Relaxed surfaces of TaCu2TlS4 (Ama2)

Miller indices refer to the conventional cell with roughly a = 7.4 Å, b = 18.0 Å, c = 5.5 Å. A slab's termination, or an adsorbate's site, needn't be the most stable one. Unless it was free, the lattice is the bulk crystal's, which may come from another functional.

A (010) slab (8 Cu, 16 S, 4 Ta and 4 Tl atoms), relaxed in r2SCAN:
32
Lattice="5.521 0 0 0 7.418 0 0 0 31.7867" pbc="T T F"
S 1.453 5.563 7.467
Tl 1.162 1.854 8.27
Ta 0.044 5.563 9.229
S 4.21 0.01 9.341
S 4.21 3.699 9.341
Cu 2.794 5.563 9.331
S 1.345 5.563 11.165
Cu 5.461 0.002 11.29
Cu 5.461 3.707 11.29
S 1.363 1.854 11.438
S 4.219 0.001 13.247
S 4.219 3.708 13.247
Cu 2.807 1.854 13.262
Ta 0.046 1.854 13.351
Tl 1.198 5.563 14.597
S 1.447 1.854 15.147
S 4.208 5.563 16.64
Tl 3.958 1.854 17.19
Ta 2.806 5.563 18.435
S 1.458 -0.001 18.54
S 1.458 3.71 18.54
Cu 0.046 5.563 18.525
S 4.123 5.563 20.349
Cu 2.7 3.711 20.497
Cu 2.7 7.416 20.497
S 4.105 1.854 20.621
S 1.45 3.719 22.446
S 1.45 7.408 22.446
Cu 0.034 1.854 22.455
Ta 2.805 1.854 22.558
Tl 3.922 5.563 23.517
S 4.213 1.854 24.32
